Relaxed surfaces of EuCo2GeSi (I4mm)

Miller indices refer to the conventional cell with roughly a = 4.0 Å, c = 10.2 Å. A slab's termination, or an adsorbate's site, needn't be the most stable one. Unless it was free, the lattice is the bulk crystal's, which may come from another functional.

A (001) slab (4 Co, 2 Eu, 2 Ge and 2 Si atoms, net moment 0.5 μB), relaxed in RPBE with the first 6 atoms held:
10
Lattice="3.9874 0 0 0 3.9874 0 0 0 24.4809" pbc="T T F"
Ge 0 0 6.581
Co 1.994 0 7.804
Co 0 1.994 7.804
Si 1.994 1.994 8.888
Eu 0 0 10.303
Ge 1.994 1.994 11.677
Co 1.994 0 12.962
Co 0 1.994 12.962
Si 0 0 14.126
Eu 1.994 1.994 15.42

A (001) slab with N added as an adsorbate (8 Co, 4 Eu, 4 Ge, 1 N and 4 Si atoms), relaxed in RPBE with the first 12 atoms held:
21
Lattice="3.9874 3.9874 0 -3.9874 3.9874 0 0 0 24.4809" pbc="T T F"
Ge 0 0 6.581
Ge 0 3.987 6.581
Co 0 1.994 7.804
Co -1.994 3.987 7.804
Co 1.994 3.987 7.804
Co 0 5.981 7.804
Si -1.994 1.994 8.888
Si 1.994 1.994 8.888
Eu 0 0 10.303
Eu 0 3.987 10.303
Ge -1.994 1.994 11.677
Ge 1.994 1.994 11.677
Co 0 1.988 12.947
Co -1.999 3.987 12.946
Co 2 3.987 12.947
Co 0 5.986 12.946
Si 0 0 14.149
Si 0 3.987 14.097
Eu -1.998 1.998 15.518
Eu -1.992 5.979 15.518
N -3.984 3.984 15.888
